Relaxed crystal structures

K2PtSb2 (Cmmm), relaxed in r2SCAN+rVV10:
{"group": "Cmmm", "cell": {"a": 8.85, "b": 10.064, "c": 3.586}, "sites": [["K", "4i", 0, 0.3046, 0], ["Pt", "2a", 0, 0, 0], ["Sb", "4h", 0.2178, 0, 0.5]]}

K2PtSb2 (Cmcm), relaxed in r2SCAN+rVV10:
{"group": "Cmcm", "cell": {"a": 6.919, "b": 14.431, "c": 6.391}, "sites": [["K", "4c", 0, 0.1939, 0.25], ["K", "4c", 0, 0.5954, 0.25], ["Pt", "4a", 0, 0, 0], ["Sb", "8g", 0.2045, 0.8892, 0.25]]}
